Relaxed structures from a DFT study of Sb on Te's site at the coherent twin boundary on (111) in ZnTe (F-43m)

They can include metastable forms and reference structures, such as a clean host or a free molecule. Learned potentials proposed many of the starting structures, and made any amorphous part.

A guest at one site (SbTe119Zn120, charge -1), relaxed in r2SCAN:
240
Lattice="12.9704 -7.4884 0 0 14.9769 0 0 0 35.3345" pbc="T T T"
Te 6.482 -3.742 2.635
Te 10.802 -3.74 2.623
Te 0.002 0.001 2.629
Te 4.321 0.001 2.63
Te 8.644 0.002 2.634
Te 2.162 3.742 2.63
Te 6.492 3.748 2.623
Te 10.812 3.746 2.634
Te 0 7.485 2.635
Te 4.323 7.485 2.634
Te 8.65 7.49 2.634
Te 2.162 11.225 2.623
Zn 8.646 -4.989 3.524
Zn 12.962 -4.987 3.524
Zn 6.479 -1.245 3.53
Zn 10.805 -1.249 3.524
Zn 4.332 2.501 3.524
Zn 8.648 2.499 3.524
Zn 2.162 6.233 3.53
Zn 6.489 6.24 3.524
Zn 10.815 6.244 3.53
Zn 0.002 9.982 3.524
Zn 4.321 9.982 3.525
Zn 2.162 13.719 3.524
Te 2.162 -1.242 6.145
Te 0.006 2.493 6.145
Te 4.318 2.493 6.146
Te 8.648 -4.991 6.162
Te 6.478 -1.244 6.167
Te 10.808 -1.249 6.162
Te 8.646 2.498 6.162
Te 2.162 6.232 6.167
Te 6.486 6.239 6.162
Te 10.817 6.245 6.167
Te 0.002 9.984 6.162
Te 4.322 9.984 6.162
Zn 10.809 1.248 7.05
Zn 6.485 8.736 7.049
Zn 10.822 -6.228 7.062
Zn 8.641 -2.492 7.053
Zn 12.967 -2.514 7.062
Zn 2.161 1.248 7.147
Zn 6.472 1.26 7.062
Zn 4.328 4.975 7.062
Zn 8.654 4.996 7.052
Zn 2.162 8.729 7.053
Zn 0.018 12.486 7.062
Zn 4.307 12.486 7.062
Te 10.803 -6.227 9.711
Te 8.643 -2.494 9.706
Te 12.956 -2.498 9.711
Sb 2.161 1.247 9.706
Te 10.809 1.248 9.703
Te 6.491 1.261 9.711
Te 4.338 4.99 9.711
Te 8.651 4.994 9.706
Te 2.162 8.731 9.706
Te 6.485 8.736 9.703
Te 0.008 12.468 9.711
Te 4.314 12.469 9.711
Zn 2.161 -1.158 10.559
Zn 6.471 -1.24 10.566
Zn 10.811 -1.247 10.578
Zn 4.245 2.45 10.558
Zn 0.079 2.451 10.559
Zn 8.647 2.493 10.578
Zn 12.968 2.497 10.578
Zn 2.162 6.223 10.566
Zn 6.482 6.241 10.578
Zn 10.822 6.249 10.566
Zn 4.326 9.986 10.578
Zn 8.647 9.981 10.578
Te 8.645 -4.988 13.235
Te 12.957 -4.985 13.238
Te 6.478 -1.244 13.227
Te 10.804 -1.249 13.235
Te 4.336 2.503 13.237
Te 8.649 2.5 13.235
Te 2.162 6.231 13.227
Te 6.49 6.239 13.235
Te 10.816 6.244 13.227
Te 0.003 9.981 13.235
Te 4.321 9.981 13.235
Te 2.162 13.714 13.238
Zn 6.481 -3.74 14.102
Zn 10.813 -3.747 14.118
Zn 0.016 0.008 14.101
Zn 4.308 0.009 14.101
Zn 8.641 0.001 14.102
Zn 2.162 3.726 14.101
Zn 6.481 3.741 14.118
Zn 10.812 3.749 14.102
Zn 0.002 7.483 14.102
Zn 4.322 7.482 14.102
Zn 8.653 7.489 14.102
Zn 2.162 11.238 14.118
Te 6.483 -3.743 16.762
Te 10.803 -3.741 16.775
Te 0 0 16.765
Te 4.323 0 16.765
Te 8.644 0.001 16.762
Te 2.162 3.744 16.765
Te 6.491 3.747 16.775
Te 10.811 3.745 16.762
Te 0 7.485 16.762
Te 4.323 7.485 16.762
Te 8.649 7.489 16.762
Te 2.162 11.226 16.775
Zn 10.811 -6.241 17.642
Zn 4.322 -2.494 17.642
Zn 8.642 -2.494 17.644
Zn 2.161 1.248 17.641
Zn 6.482 1.248 17.642
Zn 10.808 1.248 17.636
Zn 0.001 4.989 17.642
Zn 4.322 4.989 17.642
Zn 8.652 4.995 17.644
Zn 2.161 8.73 17.644
Zn 6.485 8.736 17.636
Zn 0.001 12.483 17.642
Te 10.809 -6.241 20.298
Te 4.324 -2.497 20.298
Te 8.644 -2.495 20.299
Te 2.162 1.248 20.298
Te 6.486 1.248 20.298
Te 10.809 1.248 20.293
Te 0 4.992 20.298
Te 4.324 4.992 20.298
Te 8.65 4.994 20.299
Te 2.162 8.733 20.299
Te 6.485 8.736 20.293
Te 0 12.48 20.298
Zn 8.646 -4.992 21.175
Zn 2.162 -1.248 21.176
Zn 6.483 -1.247 21.179
Zn 10.808 -1.248 21.175
Zn 0 2.496 21.176
Zn 4.324 2.496 21.176
Zn 8.648 2.496 21.175
Zn 2.162 6.238 21.179
Zn 6.486 6.241 21.175
Zn 10.811 6.241 21.179
Zn 0 9.984 21.175
Zn 4.324 9.984 21.175
Te 8.646 -4.992 23.827
Te 2.162 -1.249 23.828
Te 6.485 -1.248 23.83
Te 10.808 -1.248 23.827
Te 0 2.496 23.828
Te 4.324 2.496 23.828
Te 8.647 2.496 23.827
Te 2.162 6.24 23.83
Te 6.486 6.24 23.827
Te 10.809 6.24 23.83
Te 0 9.984 23.827
Te 4.324 9.984 23.827
Zn 6.485 -3.745 24.715
Zn 10.808 -3.744 24.715
Zn 0.001 0 24.716
Zn 4.323 0 24.716
Zn 8.647 0 24.715
Zn 2.162 3.743 24.716
Zn 6.486 3.744 24.715
Zn 10.809 3.744 24.715
Zn -0.001 7.488 24.715
Zn 4.324 7.488 24.715
Zn 8.647 7.489 24.715
Zn 2.162 11.232 24.715
Te 6.485 -3.744 27.373
Te 10.809 -3.744 27.373
Te 0.001 0 27.374
Te 4.323 0 27.374
Te 8.647 0 27.373
Te 2.162 3.744 27.374
Te 6.486 3.744 27.373
Te 10.809 3.744 27.373
Te 0 7.488 27.373
Te 4.324 7.488 27.373
Te 8.647 7.489 27.373
Te 2.162 11.232 27.373
Zn 8.647 -4.992 28.263
Zn 2.162 -1.248 28.263
Zn 6.485 -1.248 28.262
Zn 10.809 -1.248 28.263
Zn 0 2.496 28.263
Zn 4.324 2.496 28.263
Zn 8.648 2.496 28.263
Zn 2.162 6.24 28.262
Zn 6.486 6.241 28.263
Zn 10.809 6.241 28.262
Zn 0 9.984 28.263
Zn 4.324 9.984 28.263
Te 8.646 -4.992 30.907
Te 2.162 -1.248 30.906
Te 6.484 -1.247 30.904
Te 10.808 -1.248 30.907
Te 0 2.496 30.906
Te 4.324 2.496 30.906
Te 8.648 2.496 30.907
Te 2.162 6.239 30.904
Te 6.486 6.241 30.907
Te 10.81 6.241 30.904
Te 0 9.984 30.907
Te 4.324 9.984 30.907
Zn 10.809 -6.24 31.794
Zn 4.324 -2.496 31.794
Zn 8.645 -2.495 31.793
Zn 2.162 1.248 31.795
Zn 6.486 1.248 31.794
Zn 10.809 1.248 31.796
Zn 0 4.993 31.794
Zn 4.324 4.993 31.794
Zn 8.649 4.993 31.793
Zn 2.162 8.734 31.793
Zn 6.485 8.737 31.797
Zn 0 12.48 31.794
Te 10.809 -6.24 34.435
Te 4.323 -2.497 34.435
Te 8.643 -2.494 34.434
Te 2.162 1.248 34.436
Te 6.485 1.249 34.435
Te 10.809 1.248 34.439
Te 0 4.992 34.435
Te 4.324 4.992 34.435
Te 8.651 4.995 34.434
Te 2.162 8.732 34.434
Te 6.485 8.737 34.439
Te 0.001 12.48 34.435
Zn 6.484 -3.743 35.33
Zn 10.805 -3.742 35.322
Zn 0 0 35.329
Zn 4.324 0 35.329
Zn 8.646 0.001 35.33
Zn 2.162 3.745 35.329
Zn 6.489 3.747 35.322
Zn 10.811 3.745 35.33
Zn 0 7.487 35.33
Zn 4.324 7.487 35.33
Zn 8.649 7.49 35.33
Zn 2.162 11.228 35.322

A guest at one site (SbTe119Zn120, charge -1), relaxed in r2SCAN:
240
Lattice="12.9704 -7.4884 0 0 14.9769 0 0 0 35.3345" pbc="T T T"
Zn 0.006 0.003 -0.001
Zn 8.642 0.003 -0.001
Zn 4.324 7.482 -0.001
Te 10.809 -3.742 2.632
Te 0.008 0.005 2.637
Te 4.323 0.006 2.618
Te 8.639 0.005 2.637
Te 12.969 -0.001 2.632
Te 2.166 3.742 2.617
Te 6.48 3.741 2.618
Te 10.808 3.746 2.632
Te 4.324 7.48 2.637
Te 8.649 7.487 2.632
Te 2.164 11.232 2.632
Te 6.483 11.232 2.632
Zn 8.647 -4.992 3.512
Zn 2.179 -1.244 3.527
Zn 6.468 -1.244 3.527
Zn 10.801 -1.244 3.518
Zn 0.012 2.509 3.527
Zn 8.635 2.509 3.527
Zn 2.157 6.223 3.527
Zn 6.49 6.224 3.527
Zn 10.816 6.245 3.518
Zn 0 9.985 3.512
Zn 4.324 9.976 3.518
Zn 4.323 2.497 3.609
Te 8.647 -4.992 6.156
Te 12.965 -5.002 6.167
Te 6.497 -1.247 6.166
Te 10.811 -1.249 6.162
Sb 4.323 2.497 6.159
Te 8.653 2.486 6.166
Te 10.806 6.239 6.162
Te 2.167 6.251 6.166
Te 6.48 6.251 6.167
Te 0 9.985 6.156
Te 4.324 9.988 6.162
Te 2.15 13.729 6.166
Zn 10.809 -6.235 7.033
Zn 4.324 -2.481 7.026
Zn 8.643 -2.498 7.033
Zn 2.24 1.293 7.009
Zn 6.408 1.294 7.009
Zn 10.809 1.253 7.033
Zn 4.323 4.904 7.008
Zn 0.012 4.985 7.027
Zn 8.635 4.985 7.026
Zn 2.158 8.735 7.033
Zn 6.489 8.734 7.033
Zn 0.004 12.479 7.033
Te 10.808 -6.241 9.702
Te 4.323 -2.491 9.7
Te 8.647 -2.497 9.702
Te 2.154 1.244 9.704
Te 6.493 1.244 9.704
Te 10.809 1.248 9.702
Te 0.005 4.99 9.7
Te 4.323 5.001 9.704
Te 8.642 4.99 9.7
Te 2.161 8.737 9.702
Te 6.485 8.737 9.702
Te -0.001 12.48 9.702
Zn 8.647 -4.992 10.579
Zn 10.814 -1.251 10.575
Zn 2.16 -1.238 10.582
Zn 6.486 -1.238 10.582
Zn 0.008 2.49 10.582
Zn 4.323 2.496 10.563
Zn 8.638 2.49 10.582
Zn 2.172 6.236 10.582
Zn 6.475 6.236 10.582
Zn 10.803 6.237 10.575
Zn 0 9.984 10.579
Zn 4.323 9.991 10.575
Te 8.647 -4.992 13.236
Te 12.968 -4.99 13.239
Te 6.484 -1.251 13.239
Te 10.808 -1.247 13.233
Te 4.324 2.496 13.231
Te 8.649 2.499 13.239
Te 2.159 6.241 13.239
Te 6.488 6.241 13.239
Te 10.81 6.241 13.233
Te 0 9.985 13.236
Te 4.324 9.984 13.233
Te 2.163 13.726 13.239
Zn 6.484 -3.745 14.112
Zn 10.808 -3.743 14.112
Zn 0.002 0.001 14.109
Zn 4.324 0.005 14.11
Zn 8.646 0.001 14.109
Zn 12.969 0 14.112
Zn 2.166 3.742 14.11
Zn 6.482 3.742 14.11
Zn 10.809 3.746 14.112
Zn 4.324 7.487 14.109
Zn 8.649 7.489 14.112
Zn 2.163 11.232 14.112
Te 6.485 -3.746 16.768
Te 10.808 -3.743 16.768
Te 0 0 16.766
Te 4.323 0 16.767
Te 8.647 0 16.766
Te 12.969 0.001 16.768
Te 2.162 3.744 16.767
Te 6.485 3.744 16.767
Te 10.81 3.745 16.768
Te 4.323 7.488 16.766
Te 8.648 7.489 16.768
Te 2.162 11.231 16.768
Zn 10.81 -6.24 17.646
Zn 4.323 -2.496 17.645
Zn 8.646 -2.495 17.646
Zn 2.162 1.248 17.646
Zn 6.485 1.248 17.646
Zn 10.807 1.249 17.646
Zn 0 4.992 17.645
Zn 4.323 4.992 17.646
Zn 8.647 4.992 17.645
Zn 2.162 8.735 17.646
Zn 6.485 8.735 17.646
Zn 0.001 12.481 17.646
Te 10.809 -6.24 20.299
Te 4.324 -2.496 20.298
Te 8.647 -2.496 20.299
Te 2.162 1.248 20.298
Te 6.486 1.248 20.298
Te 10.809 1.248 20.299
Te 0 4.993 20.298
Te 4.324 4.993 20.298
Te 8.647 4.993 20.298
Te 2.162 8.736 20.299
Te 6.485 8.736 20.299
Te 0.001 12.481 20.299
Zn 8.647 -4.992 21.18
Zn 2.162 -1.248 21.18
Zn 6.485 -1.248 21.18
Zn 10.809 -1.248 21.18
Zn 0 2.497 21.18
Zn 4.324 2.496 21.18
Zn 8.647 2.497 21.18
Zn 2.162 6.24 21.18
Zn 6.486 6.24 21.18
Zn 10.809 6.241 21.18
Zn 0 9.985 21.18
Zn 4.324 9.985 21.18
Te 8.647 -4.992 23.828
Te 2.162 -1.248 23.828
Te 6.485 -1.248 23.828
Te 10.809 -1.248 23.828
Te 0 2.497 23.828
Te 4.324 2.496 23.828
Te 8.647 2.497 23.828
Te 2.161 6.24 23.828
Te 6.486 6.24 23.828
Te 10.809 6.24 23.828
Te 0 9.985 23.828
Te 4.324 9.985 23.828
Zn 6.485 -3.744 24.719
Zn 10.808 -3.744 24.719
Zn 0 0 24.718
Zn 4.324 0 24.719
Zn 8.647 0 24.718
Zn 2.162 3.744 24.719
Zn 6.485 3.744 24.719
Zn 10.809 3.744 24.719
Zn 0 7.489 24.719
Zn 4.324 7.488 24.718
Zn 8.647 7.489 24.719
Zn 2.162 11.232 24.719
Te 6.486 -3.745 27.374
Te 10.808 -3.744 27.374
Te 0.001 0.001 27.372
Te 4.324 0 27.373
Te 8.646 0.001 27.372
Te 2.162 3.744 27.373
Te 6.485 3.744 27.373
Te 10.81 3.745 27.374
Te 0 7.489 27.374
Te 4.324 7.487 27.372
Te 8.648 7.489 27.374
Te 2.162 11.232 27.374
Zn 8.647 -4.992 28.268
Zn 2.162 -1.248 28.266
Zn 6.486 -1.248 28.266
Zn 10.807 -1.247 28.265
Zn 0 2.496 28.266
Zn 4.324 2.496 28.267
Zn 8.648 2.496 28.266
Zn 2.162 6.241 28.266
Zn 6.486 6.241 28.266
Zn 10.811 6.242 28.265
Zn 0 9.985 28.268
Zn 4.324 9.983 28.265
Te 8.647 -4.992 30.908
Te 2.163 -1.248 30.905
Te 6.485 -1.248 30.905
Te 10.805 -1.246 30.904
Te 0 2.497 30.905
Te 4.324 2.496 30.906
Te 8.647 2.497 30.905
Te 2.161 6.24 30.905
Te 6.486 6.24 30.905
Te 10.813 6.243 30.904
Te 0 9.985 30.908
Te 4.324 9.98 30.904
Zn 10.81 -6.239 31.799
Zn 8.645 -2.495 31.799
Zn 12.967 -2.494 31.791
Zn 2.162 1.248 31.799
Zn 6.486 1.248 31.799
Zn 10.807 1.249 31.799
Zn 4.324 4.993 31.799
Zn 8.651 4.995 31.791
Zn 2.162 8.735 31.799
Zn 6.486 8.735 31.799
Zn 0.002 12.482 31.799
Zn 4.324 12.476 31.791
Te 10.812 -6.239 34.438
Te 8.644 -2.494 34.438
Te 12.964 -2.492 34.427
Te 2.164 1.249 34.435
Te 6.483 1.249 34.435
Te 10.806 1.25 34.438
Te 4.324 4.99 34.435
Te 8.654 4.996 34.427
Te 2.162 8.733 34.438
Te 6.485 8.733 34.438
Te 0.003 12.483 34.438
Te 4.324 12.473 34.427
Zn 10.807 -3.741 35.328
Zn 4.324 -0.011 35.33
Zn 12.967 0 35.329
Zn 2.153 3.749 35.329
Zn 6.495 3.749 35.329
Zn 10.81 3.748 35.328
Zn 8.651 7.488 35.329
Zn 2.164 11.23 35.328
Zn 6.483 11.23 35.329

A guest at one site (SbTe119Zn120, charge -1), relaxed in r2SCAN:
240
Lattice="12.9704 -7.4884 0 0 14.9769 0 0 0 35.3345" pbc="T T T"
Te 10.807 -3.743 2.63
Te 0.001 0 2.632
Te 4.323 0.001 2.632
Te 8.646 0 2.632
Te 12.969 0.001 2.63
Te 2.162 3.744 2.632
Te 6.484 3.744 2.632
Te 10.81 3.745 2.63
Te 4.324 7.488 2.632
Te 8.649 7.489 2.63
Te 2.162 11.231 2.63
Te 6.485 11.231 2.63
Zn 8.647 -4.992 3.523
Zn 2.163 -1.25 3.521
Zn 6.484 -1.25 3.521
Zn 10.808 -1.248 3.524
Zn -0.001 2.498 3.521
Zn 4.323 2.496 3.531
Zn 8.648 2.498 3.521
Zn 2.159 6.24 3.521
Zn 6.488 6.24 3.521
Zn 10.81 6.241 3.524
Zn 0 9.984 3.523
Zn 4.324 9.984 3.524
Te 8.647 -4.992 6.162
Te 12.968 -4.99 6.157
Te 6.485 -1.251 6.157
Te 10.809 -1.248 6.163
Te 4.324 2.496 6.164
Te 8.65 2.498 6.157
Te 2.159 6.242 6.157
Te 6.488 6.241 6.157
Te 10.808 6.24 6.163
Te 0 9.984 6.162
Te 4.324 9.985 6.163
Te 2.162 13.725 6.158
Zn 10.81 -6.24 7.059
Zn 4.324 -2.495 7.064
Zn 8.646 -2.496 7.06
Zn 2.155 1.244 7.06
Zn 6.492 1.244 7.06
Zn 10.808 1.248 7.06
Zn 0.001 4.992 7.064
Zn 4.324 5 7.06
Zn 8.646 4.992 7.064
Zn 2.162 8.735 7.059
Zn 6.485 8.735 7.059
Zn 0.001 12.481 7.059
Te 10.809 -6.242 9.706
Te 4.324 -2.488 9.711
Te 8.648 -2.496 9.707
Te 10.809 1.247 9.707
Te 2.167 1.25 9.692
Te 6.481 1.251 9.692
Te 0.007 4.988 9.71
Te 4.324 4.986 9.692
Te 8.64 4.988 9.711
Te 2.163 8.736 9.706
Te 6.484 8.736 9.706
Te 0 12.481 9.706
Zn 8.647 -4.993 10.593
Zn 10.816 -1.253 10.595
Zn 2.157 -1.231 10.606
Zn 6.49 -1.231 10.606
Zn 0.013 2.483 10.605
Zn 8.635 2.483 10.605
Zn 2.179 6.235 10.606
Zn 6.468 6.236 10.606
Zn 10.802 6.236 10.595
Zn 0 9.984 10.593
Zn 4.324 9.992 10.595
Zn 4.323 2.496 10.688
Te 8.648 -4.993 13.235
Te 12.965 -4.982 13.243
Te 6.48 -1.259 13.244
Te 10.807 -1.247 13.238
Sb 4.325 2.496 13.239
Te 8.653 2.506 13.244
Te 2.151 6.239 13.244
Te 6.498 6.24 13.244
Te 10.812 6.241 13.238
Te 0.001 9.984 13.235
Te 4.324 9.982 13.238
Te 2.169 13.719 13.244
Zn 6.489 -3.743 14.105
Zn 10.809 -3.748 14.105
Zn 0.012 0.006 14.097
Zn 8.636 0.007 14.097
Zn 4.324 0.089 14.083
Zn 2.24 3.698 14.082
Zn 6.409 3.699 14.083
Zn 10.809 3.74 14.105
Zn 0.004 7.489 14.105
Zn 4.324 7.475 14.096
Zn 8.644 7.489 14.105
Zn 2.159 11.235 14.106
Te 10.808 -3.741 16.764
Te 0.007 0.003 16.759
Te 4.324 -0.015 16.765
Te 8.641 0.003 16.759
Te 12.966 -0.001 16.764
Te 10.811 3.748 16.764
Te 2.149 3.751 16.765
Te 6.499 3.751 16.765
Te 4.324 7.48 16.759
Te 8.651 7.487 16.764
Te 2.165 11.229 16.764
Te 6.483 11.229 16.764
Zn 10.814 -6.24 17.632
Zn 4.324 -2.491 17.648
Zn 8.644 -2.493 17.632
Zn 10.804 1.249 17.633
Zn 2.178 1.257 17.63
Zn 6.47 1.257 17.63
Zn 0.005 4.989 17.647
Zn 4.324 4.973 17.63
Zn 8.642 4.989 17.647
Zn 2.164 8.731 17.632
Zn 6.484 8.731 17.632
Zn 0.004 12.484 17.632
Te 10.811 -6.239 20.293
Te 8.645 -2.495 20.293
Te 12.965 -2.493 20.304
Te 2.162 1.248 20.294
Te 6.486 1.248 20.294
Te 10.807 1.249 20.293
Te 4.324 4.992 20.294
Te 8.653 4.995 20.305
Te 2.162 8.734 20.293
Te 6.486 8.733 20.293
Te 0.003 12.482 20.293
Te 4.324 12.474 20.305
Zn 8.647 -4.993 21.167
Zn 2.164 -1.246 21.171
Zn 6.484 -1.246 21.171
Zn 10.804 -1.246 21.173
Zn 0.003 2.496 21.171
Zn 4.324 2.496 21.17
Zn 8.645 2.496 21.171
Zn 2.163 6.237 21.171
Zn 6.484 6.237 21.171
Zn 10.814 6.243 21.174
Zn 0.001 9.984 21.167
Zn 4.324 9.979 21.174
Te 8.647 -4.993 23.823
Te 2.162 -1.249 23.827
Te 6.486 -1.249 23.827
Te 10.806 -1.247 23.829
Te 0 2.496 23.827
Te 4.324 2.496 23.827
Te 8.647 2.496 23.827
Te 2.162 6.24 23.827
Te 6.486 6.24 23.827
Te 10.812 6.241 23.829
Te 0 9.984 23.824
Te 4.324 9.981 23.829
Zn 6.485 -3.745 24.71
Zn 10.808 -3.744 24.709
Zn 0.002 0.001 24.713
Zn 4.324 0 24.71
Zn 8.645 0.001 24.713
Zn 2.162 3.744 24.71
Zn 6.485 3.744 24.71
Zn 10.809 3.744 24.71
Zn 0 7.488 24.709
Zn 4.324 7.486 24.713
Zn 8.648 7.488 24.709
Zn 2.162 11.232 24.71
Te 6.486 -3.745 27.372
Te 10.809 -3.744 27.372
Te 0.001 0 27.375
Te 4.324 0 27.373
Te 8.647 0 27.375
Te 2.162 3.744 27.373
Te 6.486 3.744 27.373
Te 10.809 3.744 27.372
Te 0 7.488 27.372
Te 4.324 7.488 27.375
Te 8.648 7.488 27.372
Te 2.162 11.232 27.372
Zn 8.647 -4.993 28.259
Zn 2.163 -1.249 28.259
Zn 6.485 -1.249 28.259
Zn 10.809 -1.248 28.259
Zn 0 2.497 28.259
Zn 4.324 2.496 28.259
Zn 8.647 2.497 28.259
Zn 2.162 6.24 28.259
Zn 6.486 6.24 28.259
Zn 10.809 6.24 28.259
Zn 0 9.984 28.259
Zn 4.324 9.984 28.259
Te 8.647 -4.993 30.906
Te 2.162 -1.248 30.906
Te 6.485 -1.248 30.906
Te 10.809 -1.248 30.906
Te 0 2.496 30.906
Te 4.324 2.496 30.906
Te 8.647 2.496 30.906
Te 2.162 6.24 30.906
Te 6.486 6.24 30.906
Te 10.809 6.24 30.906
Te 0 9.984 30.906
Te 4.324 9.984 30.906
Zn 10.809 -6.241 31.79
Zn 4.324 -2.497 31.792
Zn 8.647 -2.496 31.791
Zn 2.162 1.248 31.791
Zn 6.485 1.248 31.791
Zn 10.809 1.248 31.791
Zn 0 4.992 31.792
Zn 4.324 4.992 31.791
Zn 8.647 4.992 31.792
Zn 2.162 8.736 31.791
Zn 6.485 8.736 31.791
Zn 0 12.481 31.791
Te 10.809 -6.24 34.435
Te 4.324 -2.496 34.436
Te 8.646 -2.496 34.435
Te 2.162 1.248 34.436
Te 6.485 1.248 34.436
Te 10.808 1.248 34.435
Te 0 4.992 34.436
Te 4.324 4.992 34.436
Te 8.647 4.992 34.436
Te 2.162 8.736 34.435
Te 6.485 8.736 34.435
Te 0.001 12.481 34.435
Zn 6.485 -3.745 35.324
Zn 10.808 -3.744 35.324
Zn 0 0 35.325
Zn 4.324 0 35.325
Zn 8.647 0 35.325
Zn 2.162 3.744 35.325
Zn 6.485 3.744 35.325
Zn 10.81 3.745 35.324
Zn -0.001 7.489 35.324
Zn 4.324 7.488 35.325
Zn 8.648 7.489 35.324
Zn 2.162 11.231 35.324
